Relaxed point defects in Cu2GaAlTe4 (I-4)

Each is one defect in a periodic cell, named by the atoms that it adds and removes. Nearby atoms may have rearranged, and its site needn't be the most stable one. Unless it was free, the lattice is the bulk crystal's, which may come from another functional.

Te in place of one Al atom (Al5Cu12Ga6Te25, charge +1), relaxed in r2SCAN+rVV10:
48
Lattice="9.0138 3.0046 5.9779 3.0046 9.0138 -5.9779 -3.0046 9.0138 5.9779" pbc="T T T"
Cu 2.98 6.05 -3.025
Al 6.003 9.036 -2.999
Cu 2.977 12.033 -2.977
Te 7.558 10.59 -1.564
Te 1.525 4.591 -1.504
Te 4.528 7.427 -1.54
Te 1.495 10.57 -1.506
Te 4.505 13.468 -1.511
Ga 2.981 8.955 -0.055
Cu 6.073 12.042 -0.089
Ga 3.02 15.072 -0.059
Ga 2.955 3.02 0.048
Cu 5.994 6.078 0.053
Te 4.773 10.334 1.267
Te 1.285 13.663 1.32
Te 1.401 1.508 1.523
Te 4.573 4.516 1.484
Te 1.438 7.505 1.497
Te 7.494 7.529 1.526
Te 10.553 10.55 1.477
Te 7.45 13.526 1.47
Te 4.556 16.505 1.523
Al 3.011 6.011 2.982
Cu -0.018 8.987 2.983
Cu 6.023 8.994 3.004
Te 3.067 12.017 3.017
Al 8.995 12.032 2.985
Cu 6.084 15.063 2.96
Te 7.519 4.458 4.469
Te -1.535 7.601 4.469
Te 4.505 7.572 4.476
Te 7.506 10.47 4.478
Te 7.544 16.504 4.455
Te 1.346 10.261 4.663
Te 4.702 13.836 4.669
Cu 8.983 15.009 5.923
Cu 9 3.027 5.979
Ga 6.022 6.021 5.971
Cu 3.029 8.965 6.031
Cu 9.017 9.026 5.958
Ga 6.075 12.04 6.025
Ga 6.01 18.039 5.957
Te 7.59 7.522 7.455
Te 4.465 10.538 7.451
Te 7.627 13.544 7.506
Al 6.036 9.035 8.93
Cu 3.043 12.049 8.923
Al 6.041 15.028 8.989

Te in place of one Al atom (Al5Cu12Ga6Te25, charge -1), relaxed in r2SCAN+rVV10:
48
Lattice="9.0138 3.0046 5.9779 3.0046 9.0138 -5.9779 -3.0046 9.0138 5.9779" pbc="T T T"
Cu 2.898 5.968 -2.982
Al 5.975 8.992 -2.981
Cu 2.938 12.034 -2.936
Te 4.481 7.354 -1.553
Te 7.616 10.559 -1.635
Te 1.457 10.54 -1.478
Te 4.472 13.469 -1.472
Te 1.47 4.545 -1.41
Cu 6.143 12.039 -0.165
Ga 2.976 8.906 -0.04
Ga 8.983 8.997 -0.013
Cu 11.997 12.01 0.014
Ga 2.922 15.039 0.009
Cu 5.925 6.039 0.094
Te 4.927 10.142 1.113
Te 1.236 13.587 1.371
Te 4.495 4.486 1.517
Te 1.408 7.525 1.543
Te 10.524 10.51 1.492
Te 7.419 13.536 1.491
Te 4.525 16.507 1.514
Te 1.344 1.477 1.592
Te 7.49 7.471 1.555
Te 3.691 12.449 2.39
Al 2.971 5.997 3.004
Al 8.97 12.021 2.982
Cu 6.076 15.125 3.001
Cu 6.021 8.935 3.058
Cu 0.123 9.106 3.105
Te 7.506 4.452 4.491
Te 4.431 7.586 4.51
Te -1.474 7.665 4.459
Te 7.489 10.462 4.491
Te 1.54 10.621 4.513
Te 7.575 16.547 4.465
Te 4.7 13.852 4.727
Cu 8.919 14.968 5.936
Ga 5.98 6.027 5.974
Cu 2.863 9.035 5.959
Cu 8.982 9.034 6.016
Ga -0.045 11.88 6.021
Ga 6.04 12.048 6.031
Te 4.456 10.497 7.418
Te 7.543 7.519 7.494
Te 7.629 13.493 7.545
Cu 3.091 12.061 8.874
Al 6.05 9.113 8.973
Al 6.059 15.001 9.011

Te in place of one Al atom (Al5Cu12Ga6Te25, charge -3), loosely relaxed in r2SCAN+rVV10:
48
Lattice="9.0138 3.0046 5.9779 3.0046 9.0138 -5.9779 -3.0046 9.0138 5.9779" pbc="T T T"
Cu 2.965 9.033 -5.859
Al 5.901 9.051 -2.765
Cu 2.919 12.096 -2.841
Te 7.832 10.674 -1.856
Te 4.338 7.345 -1.478
Te 1.423 4.538 -1.433
Te 1.446 10.593 -1.383
Te 4.459 13.601 -1.425
Cu 6.506 12.453 -0.421
Ga 8.897 9.061 0.011
Ga 2.917 2.937 0.097
Cu -0.006 12.146 0.099
Ga 2.966 9.021 0.178
Ga 2.842 15.033 0.196
Te 5.61 10.291 0.384
Te 4.476 4.613 1.487
Te 1.249 7.433 1.493
Te 10.493 10.517 1.537
Te 7.424 7.473 1.592
Te 7.444 13.646 1.584
Te 4.454 16.582 1.616
Te 1.327 1.526 1.69
Te 1.475 13.476 1.658
Te 3.524 10.49 2.303
Cu 5.796 9.243 2.857
Al 2.908 6.09 3.011
Al 9.005 12.074 3.027
Cu -0.111 14.939 2.957
Cu -0.034 8.97 3.105
Cu 5.867 15.051 3.12
Te 7.434 10.511 4.42
Te 4.365 13.493 4.419
Te 4.455 7.626 4.517
Te 7.456 16.487 4.54
Te 7.523 4.498 4.566
Te -1.586 7.588 4.567
Te 1.386 10.475 4.592
Cu 8.849 8.989 5.93
Ga 6.006 12.215 5.887
Cu 3.045 15.045 5.931
Ga 5.948 6.078 6.023
Cu 2.886 9.02 6.053
Te 4.53 10.563 7.373
Te 7.615 13.513 7.523
Te 7.505 7.562 7.554
Cu 3.259 12.309 8.699
Al 5.922 9.075 9.039
Al 6.028 14.982 8.984

Te in place of one Al atom (Al5Cu12Ga6Te25, charge -2, atomic moments summing to 0.6 μB), relaxed in r2SCAN+rVV10:
48
Lattice="9.0138 3.0046 5.9779 3.0046 9.0138 -5.9779 -3.0046 9.0138 5.9779" pbc="T T T"
Al 5.961 8.983 -2.963
Cu 2.908 12.05 -2.952
Te 4.432 7.279 -1.643
Te 7.626 10.572 -1.647
Te 1.39 10.542 -1.535
Te 4.431 13.484 -1.467
Te 1.472 4.577 -1.424
Ga 2.86 8.823 -0.163
Cu 6.076 12.029 -0.183
Cu 11.998 12.026 0.022
Ga 2.885 14.99 0.1
Cu 5.845 6.142 0.168
Te 4.899 9.951 0.872
Te 7.379 13.558 1.441
Te 4.469 4.504 1.539
Te 1.351 7.516 1.539
Te 10.528 10.502 1.475
Te 1.47 13.397 1.521
Te 4.528 16.55 1.493
Te 1.352 1.495 1.597
Te 7.513 7.509 1.601
Te 4.282 12.076 2.636
Al 8.928 12.02 2.92
Cu -0.087 14.863 2.851
Al 2.933 6.009 3.013
Cu 5.962 9.003 3.016
Cu 6.032 15.147 3.008
Cu 0.144 9.109 3.18
Te 7.52 4.472 4.484
Te -1.462 7.643 4.515
Te 4.417 7.612 4.487
Te 7.436 10.518 4.474
Te 1.602 10.707 4.473
Te 7.596 16.542 4.462
Te 4.642 13.973 4.813
Cu 2.876 9.089 5.941
Ga 5.978 6.043 5.972
Cu 8.942 9.071 5.958
Ga -0.043 11.892 5.995
Ga 6.051 12.188 6.031
Cu 8.995 15.048 5.982
Ga 5.986 18.008 5.951
Te 4.491 10.549 7.402
Te 7.538 7.559 7.471
Te 7.691 13.527 7.581
Cu 3.101 12.076 8.872
Al 6.048 9.142 8.977
Al 6.085 15.012 9.007

Te in place of one Al atom (Al5Cu12Ga6Te25, atomic moments summing to 0.7 μB), loosely relaxed in r2SCAN+rVV10:
48
Lattice="9.0138 3.0046 5.9779 3.0046 9.0138 -5.9779 -3.0046 9.0138 5.9779" pbc="T T T"
Al 6 9.023 -2.999
Cu 2.935 12.074 -2.996
Te 4.492 7.418 -1.565
Te 7.599 10.581 -1.606
Te 1.502 4.617 -1.501
Te 1.439 10.596 -1.549
Te 4.47 13.521 -1.542
Cu 6.109 12.105 -0.207
Ga 2.963 8.996 -0.123
Cu 5.97 6.1 0.045
Cu 0.03 12.07 -0.006
Ga 2.925 15.007 0.022
Ga 2.902 3.045 0.073
Te 4.826 10.347 1.1
Te 7.445 13.552 1.421
Te 4.547 4.542 1.487
Te 7.515 7.506 1.516
Te 1.428 7.551 1.455
Te 10.581 10.51 1.483
Te 1.49 13.462 1.493
Te 4.531 16.486 1.524
Te 1.367 1.517 1.556
Cu 6.012 9.009 2.927
Al 8.992 12.032 2.925
Cu 0.034 14.96 2.894
Cu 6.098 15.081 2.949
Al 2.976 6.052 2.961
Cu -0.068 8.944 2.976
Te 3.483 11.525 3.408
Te 4.468 7.629 4.442
Te 7.467 10.515 4.431
Te 7.514 4.477 4.468
Te -1.561 7.576 4.483
Te 7.556 16.497 4.463
Te 4.672 13.864 4.629
Te 1.204 10.252 4.714
Ga 5.998 6.07 5.928
Cu 8.978 9.077 5.921
Cu 8.989 3.028 5.986
Cu 2.966 8.985 6.033
Ga 6.072 12.126 6.003
Ga 6.023 18.034 5.954
Te 7.556 7.566 7.43
Te 4.465 10.564 7.401
Te 7.653 13.559 7.509
Al 5.994 9.061 8.926
Cu 3.06 12.075 8.89
Al 6.062 15.023 8.986

Te in place of one Al atom (Al5Cu12Ga6Te25, charge +1), relaxed in HSE06:
48
Lattice="9.0138 3.0046 5.9779 3.0046 9.0138 -5.9779 -3.0046 9.0138 5.9779" pbc="T T T"
Cu 2.981 6.045 -3.023
Al 6.002 9.039 -2.996
Cu 2.974 12.034 -2.984
Te 7.546 10.571 -1.557
Te 1.517 4.566 -1.505
Te 4.534 7.446 -1.541
Te 1.492 10.547 -1.515
Te 4.511 13.482 -1.52
Ga 2.975 8.948 -0.069
Cu 6.064 12.043 -0.072
Ga 3.037 15.075 -0.071
Cu 0.005 6.02 -0.012
Ga 2.952 3.03 0.053
Cu 5.992 6.068 0.053
Te 4.717 10.349 1.294
Te 1.335 13.651 1.334
Te 1.424 1.508 1.52
Te 4.546 4.512 1.495
Te 1.467 7.508 1.502
Te 7.515 7.531 1.514
Te 10.535 10.539 1.477
Te 7.481 13.528 1.475
Te 4.526 16.515 1.519
Al 3.013 6.012 2.986
Al 9.038 6.019 3.009
Cu -0.016 8.994 2.978
Cu 6.025 8.993 3.007
Te 3.054 12.02 3.007
Al 9 12.026 2.979
Cu 6.082 15.066 2.954
Te 7.524 4.482 4.469
Te -1.529 7.582 4.471
Te 4.5 7.552 4.475
Te 7.516 10.49 4.475
Te 7.544 16.519 4.464
Te 1.364 10.309 4.646
Te 4.685 13.786 4.646
Cu 8.992 15.005 5.928
Cu 9 3.025 5.978
Ga 6.022 6.021 5.964
Cu 3.031 8.975 6.029
Ga 6.082 12.031 6.026
Ga 6.011 18.046 5.953
Te 7.558 7.521 7.458
Te 4.494 10.534 7.462
Te 7.6 13.553 7.506
Al 6.035 9.03 8.941
Cu 3.044 12.049 8.928

Te in place of one Al atom (Al5Cu12Ga6Te25, atomic moments summing to 0.7 μB), relaxed in HSE06:
48
Lattice="9.0138 3.0046 5.9779 3.0046 9.0138 -5.9779 -3.0046 9.0138 5.9779" pbc="T T T"
Al 6.001 9.024 -2.998
Cu 2.927 12.07 -2.993
Te 4.501 7.434 -1.573
Te 7.589 10.557 -1.602
Te 4.473 13.541 -1.553
Te 1.493 4.598 -1.502
Te 1.442 10.56 -1.545
Cu 6.11 12.117 -0.207
Ga 2.976 8.987 -0.126
Cu 5.964 6.089 0.046
Cu 0.027 12.059 -0.007
Ga 2.94 15.007 0.012
Ga 2.895 3.045 0.07
Te 4.788 10.368 1.116
Te 7.48 13.548 1.426
Te 4.515 4.532 1.495
Te 7.533 7.512 1.505
Te 1.459 7.555 1.462
Te 10.552 10.507 1.483
Te 1.508 13.464 1.489
Te 4.505 16.491 1.52
Te 1.391 1.518 1.562
Cu 6.007 9.014 2.919
Al 8.993 12.027 2.931
Cu 0.031 14.963 2.893
Cu 6.092 15.075 2.941
Al 2.982 6.056 2.965
Cu -0.063 8.948 2.979
Te 3.438 11.576 3.368
Te 4.473 7.612 4.438
Te 7.469 10.529 4.427
Te 7.52 4.502 4.469
Te -1.555 7.558 4.489
Te 7.552 16.506 4.461
Te 4.665 13.813 4.625
Te 1.232 10.284 4.711
Ga 6.001 6.072 5.925
Cu 8.983 9.08 5.931
Ga 6.023 18.036 5.945
Cu 8.989 3.03 5.989
Cu 2.98 8.984 6.041
Ga 6.083 12.11 6.008
Te 7.532 7.567 7.434
Te 4.496 10.561 7.414
Te 7.627 13.562 7.516
Al 5.997 9.056 8.938
Cu 3.061 12.075 8.896
Al 6.054 15.031 8.984

Te in place of one Al atom (Al5Cu12Ga6Te25, charge -1), relaxed in HSE06:
48
Lattice="9.0138 3.0046 5.9779 3.0046 9.0138 -5.9779 -3.0046 9.0138 5.9779" pbc="T T T"
Cu 2.903 5.95 -2.987
Al 5.973 8.987 -2.98
Cu 2.927 12.035 -2.927
Te 4.486 7.367 -1.558
Te 7.609 10.529 -1.638
Te 1.455 10.501 -1.485
Te 4.465 13.5 -1.475
Te 1.47 4.516 -1.414
Cu 6.135 12.04 -0.178
Ga 2.979 8.892 -0.056
Ga 8.985 9.003 -0.011
Cu 11.998 12.017 0.016
Ga 2.922 15.063 -0.014
Cu 5.918 6.039 0.104
Te 4.892 10.149 1.11
Te 1.309 13.582 1.375
Te 4.458 4.481 1.523
Te 1.433 7.525 1.542
Te 7.509 7.485 1.546
Te 10.514 10.503 1.492
Te 7.446 13.525 1.487
Te 4.498 16.493 1.522
Te 1.362 1.481 1.605
Te 3.694 12.448 2.409
Al 2.972 6.002 3.009
Al 8.974 12.009 2.975
Cu 6.094 15.122 2.997
Cu 6.01 8.936 3.063
Cu 0.127 9.113 3.105
Te -1.486 7.65 4.444
Te 7.504 4.482 4.493
Te 4.426 7.565 4.522
Te 7.483 10.491 4.487
Te 1.544 10.639 4.514
Te 7.578 16.56 4.48
Te 4.7 13.841 4.721
Cu 8.947 14.968 5.943
Ga 5.982 6.033 5.98
Cu 2.851 9.035 5.968
Cu 8.987 9.037 6.004
Ga -0.046 11.868 6.02
Ga 6.042 12.058 6.035
Te 4.472 10.498 7.421
Te 7.521 7.527 7.496
Te 7.612 13.506 7.55
Cu 3.083 12.067 8.877
Al 6.037 9.105 8.973
Al 6.053 15.008 9.005

Te in place of one Al atom (Al5Cu12Ga6Te25, charge -2, atomic moments summing to 0.6 μB), loosely relaxed in HSE06:
48
Lattice="9.0138 3.0046 5.9779 3.0046 9.0138 -5.9779 -3.0046 9.0138 5.9779" pbc="T T T"
Al 5.961 8.976 -2.967
Cu 2.898 12.045 -2.944
Te 4.434 7.308 -1.641
Te 7.607 10.537 -1.643
Te 1.389 10.503 -1.527
Te 4.432 13.517 -1.484
Te 1.473 4.548 -1.422
Ga 2.874 8.819 -0.158
Cu 6.077 12.045 -0.192
Cu -0.001 12.044 0.014
Cu 11.997 12.028 0.022
Ga 2.88 14.983 0.091
Cu 5.843 6.137 0.165
Te 4.903 9.96 0.868
Te 4.44 4.497 1.544
Te 1.372 7.515 1.54
Te 10.51 10.497 1.487
Te 1.528 13.373 1.543
Te 7.401 13.554 1.451
Te 4.496 16.532 1.492
Te 1.373 1.5 1.604
Te 7.517 7.541 1.586
Te 4.27 12.084 2.624
Al 8.929 12.02 2.918
Cu -0.072 14.849 2.851
Al 2.94 6.016 3.012
Cu 5.945 9.007 3.027
Cu 6.033 15.141 3.004
Cu 0.154 9.117 3.186
Te 7.522 4.508 4.481
Te -1.463 7.624 4.501
Te 4.412 7.59 4.506
Te 7.429 10.555 4.466
Te 1.612 10.742 4.466
Te 7.599 16.549 4.462
Te 4.63 13.938 4.792
Cu 2.859 9.095 5.949
Ga 5.995 18.01 5.945
Ga 5.973 6.043 5.977
Cu 8.938 9.071 5.953
Ga -0.035 11.884 5.995
Ga 6.048 12.198 6.032
Te 4.512 10.549 7.402
Te 7.512 7.558 7.475
Te 7.681 13.527 7.587
Cu 3.093 12.073 8.878
Al 6.039 9.137 8.979
Al 6.081 15.026 8.987

Te in place of one Al atom (Al5Cu12Ga6Te25, charge -3), relaxed in HSE06:
48
Lattice="9.0138 3.0046 5.9779 3.0046 9.0138 -5.9779 -3.0046 9.0138 5.9779" pbc="T T T"
Cu 2.972 9.048 -5.874
Al 5.894 9.04 -2.789
Cu 2.907 12.097 -2.826
Te 7.81 10.598 -1.822
Te 1.443 4.521 -1.441
Te 4.355 7.387 -1.446
Te 1.424 10.559 -1.388
Te 4.453 13.622 -1.419
Cu 6.513 12.47 -0.411
Ga 8.93 9.041 0.015
Ga 2.925 2.922 0.091
Cu -0.001 12.16 0.107
Ga 2.929 8.997 0.169
Ga 2.823 15.035 0.191
Te 5.607 10.303 0.398
Te 4.437 4.6 1.496
Te 1.263 7.413 1.501
Te 10.479 10.526 1.533
Te 7.448 7.498 1.576
Te 7.476 13.666 1.595
Te 4.418 16.582 1.61
Te 1.347 1.538 1.695
Te 1.521 13.459 1.678
Te 3.522 10.448 2.253
Cu 5.831 9.249 2.886
Al 2.904 6.087 3.02
Al 8.992 12.065 3.02
Cu -0.079 14.952 2.954
Cu -0.007 8.988 3.115
Cu 5.828 15.041 3.13
Te 7.436 10.547 4.445
Te 4.33 13.43 4.392
Te -1.583 7.577 4.548
Te 4.452 7.619 4.504
Te 7.46 16.499 4.518
Te 7.52 4.536 4.557
Te 1.417 10.526 4.58
Cu 8.858 8.981 5.915
Ga 5.985 12.233 5.897
Cu 3.055 15.019 5.935
Ga 5.949 6.095 6.017
Cu 2.88 9.033 6.05
Te 4.537 10.563 7.389
Te 7.49 7.564 7.549
Te 7.6 13.516 7.526
Cu 3.225 12.291 8.724
Al 5.925 9.078 9.03
Al 6.037 15.006 8.969
